Relaxed structures: P42/mnm TaO2(100) on Fm-3m Cu(100)

4 cells of TaO2(100) on 9 of Cu(100), with [001] along [01-3]; the film is strained by +4.2% and −2.6% in the plane and −1.4% along its normal. The learned potential PET-MAD placed the film on the substrate, for up to three pairs of terminations. DFT then relaxed up to 6 Å on each side of the interface, with the rest of the substrate held and the rest of the film rigid, and the same atoms of each slab alone.

The interface (63 Cu, 40 O and 20 Ta atoms), relaxed in r2SCAN+rVV10:
123
Lattice="2.5239 5.0479 0 -10.0957 2.5239 0 0 0 38.4" pbc="T T F"
Cu -7.572 2.523 7.284
Cu -5.048 2.523 7.284
Cu -2.524 2.523 7.284
Cu 0 2.523 7.284
Cu -7.572 5.047 7.284
Cu -5.048 5.047 7.284
Cu -2.524 5.047 7.284
Cu 0 5.047 7.284
Cu 2.524 5.047 7.284
Cu -3.787 1.261 9.002
Cu -1.263 1.261 9.002
Cu -8.834 3.784 9.002
Cu -6.31 3.784 9.002
Cu -3.787 3.784 9.002
Cu -1.263 3.784 9.002
Cu 1.261 3.784 9.002
Cu -6.31 6.308 9.002
Cu -3.787 6.308 9.002
Cu 0.001 0.001 10.779
Cu -7.571 2.525 10.779
Cu -5.047 2.525 10.779
Cu -2.523 2.525 10.779
Cu 0.001 2.525 10.779
Cu -7.571 5.049 10.779
Cu -5.047 5.049 10.779
Cu -2.523 5.049 10.779
Cu 0.001 5.049 10.779
Cu -3.786 1.262 12.533
Cu -1.262 1.262 12.533
Cu -8.834 3.786 12.533
Cu -6.31 3.786 12.533
Cu -3.786 3.786 12.533
Cu -1.262 3.786 12.533
Cu 1.262 3.786 12.533
Cu -6.31 6.31 12.533
Cu -3.786 6.31 12.533
Cu -7.574 2.525 14.332
Cu -5.054 2.523 14.322
Cu -2.533 2.533 14.322
Cu -0.001 2.524 14.308
Cu -7.576 5.035 14.326
Cu -2.533 5.046 14.314
Cu -5.057 5.056 14.317
Cu 0.002 5.062 14.305
Cu -7.568 7.562 14.323
Cu -3.794 1.24 16.101
Cu -1.264 1.283 16.101
Cu -8.855 3.782 16.111
Cu -6.308 3.784 16.134
Cu -3.808 3.814 16.106
Cu -1.252 3.801 16.091
Cu 1.25 3.803 16.09
Cu -6.319 6.267 16.133
Cu -3.795 6.312 16.114
Cu -5.007 2.436 17.821
Cu -0.007 2.58 17.818
Cu -7.531 7.46 17.849
Cu -7.648 2.575 17.906
Cu -2.56 2.584 17.868
Cu -5.056 5.112 17.91
Cu -0.036 5.18 17.913
Cu -7.608 4.976 17.972
Cu -2.472 4.961 17.966
O 1.387 5.316 19.473
O -5.561 2.851 19.647
O -0.102 2.889 19.732
O -4.523 5.389 19.794
Ta -3.781 3.601 20.117
Ta -9.507 3.621 20.192
Ta 1.709 3.552 20.318
Ta -2.739 6.112 20.373
O -3.525 1.745 21.155
O -6.702 6.82 21.221
O -8.061 4.333 21.433
O -2.394 4.346 21.401
O -0.68 1.685 21.782
O -6.454 1.761 21.842
O -5.119 4.201 21.85
O 0.474 4.27 21.786
Ta -2.348 1.058 22.712
Ta -1.137 3.445 22.721
Ta -5.584 5.988 22.708
Ta -6.759 3.572 22.759
O -8.431 2.744 23.788
O -2.775 2.741 23.813
O -1.452 5.33 23.774
O -7.12 5.31 23.856
O 1.356 5.302 24.14
O -5.642 2.809 24.239
O 0.055 2.824 24.197
O -4.313 5.33 24.152
Ta 0.458 1.007 25.168
Ta -3.959 3.531 25.168
Ta 1.72 3.531 25.168
Ta -2.697 6.055 25.168
O -3.633 1.771 26.269
O -8.05 4.295 26.269
O -2.372 4.295 26.269
O -6.788 6.819 26.269
O -6.427 1.749 26.6
O -0.748 1.749 26.6
O -5.165 4.273 26.6
O 0.514 4.273 26.6
Ta -2.397 1.018 27.595
Ta -6.813 3.542 27.595
Ta -1.134 3.542 27.595
Ta -5.551 6.065 27.595
O -8.416 2.781 28.721
O -2.737 2.781 28.721
O -7.154 5.305 28.721
O -1.475 5.305 28.721
O -1.274 0.342 29.176
O -5.691 2.866 29.176
O -0.012 2.866 29.176
O -4.429 5.39 29.176
Ta 0.46 1.029 29.962
Ta -3.956 3.553 29.962
Ta 1.722 3.553 29.962
Ta -2.695 6.077 29.962
O -4.29 2.15 31.252
O -8.707 4.674 31.252
O -3.028 4.674 31.252
O -7.445 7.198 31.252

The strained slab of P42/mnm TaO2(100) alone (40 O and 20 Ta atoms), relaxed in r2SCAN+rVV10:
60
Lattice="2.5239 5.0479 0 -10.0957 2.5239 0 0 0 25.6" pbc="T T F"
O -4.731 2.279 6.663
O 2.158 4.788 6.669
O 0.516 2.545 6.952
O -3.951 5.043 6.966
Ta 0.376 0.929 7.981
Ta -4 3.45 8.021
Ta 1.657 3.59 8.098
Ta -2.783 6.142 8.057
O -8.002 4.211 8.772
O -2.299 4.261 8.772
O -3.562 1.593 8.878
O -6.656 6.752 8.861
O -0.817 1.725 9.248
O -6.551 1.802 9.315
O -5.208 4.232 9.282
O 0.408 4.298 9.339
Ta -2.4 1.091 10.437
Ta -1.227 3.452 10.386
Ta -6.836 3.612 10.408
Ta -5.629 5.96 10.414
O -8.504 2.804 11.376
O -2.873 2.843 11.42
O -7.286 5.333 11.434
O -1.548 5.317 11.385
O -5.689 2.782 11.767
O 0.016 2.838 11.765
O 1.286 5.287 11.764
O -4.366 5.355 11.762
Ta 0.383 1.018 12.832
Ta -4.034 3.542 12.832
Ta 1.645 3.542 12.832
Ta -2.772 6.066 12.832
O -3.709 1.783 13.933
O -8.125 4.306 13.933
O -2.447 4.306 13.933
O -6.864 6.83 13.933
O -6.502 1.761 14.264
O -0.823 1.761 14.264
O -5.24 4.285 14.264
O 0.439 4.285 14.264
Ta -2.472 1.029 15.259
Ta -6.889 3.553 15.259
Ta -1.21 3.553 15.259
Ta -5.627 6.077 15.259
O -8.491 2.793 16.385
O -2.813 2.793 16.385
O -7.229 5.316 16.385
O -1.551 5.316 16.385
O -1.349 0.353 16.84
O -5.766 2.877 16.84
O -0.087 2.877 16.84
O -4.504 5.401 16.84
Ta 0.385 1.04 17.627
Ta -4.032 3.564 17.627
Ta 1.647 3.564 17.627
Ta -2.77 6.088 17.627
O -4.365 2.161 18.916
O -8.782 4.685 18.916
O -3.103 4.685 18.916
O -7.52 7.209 18.916
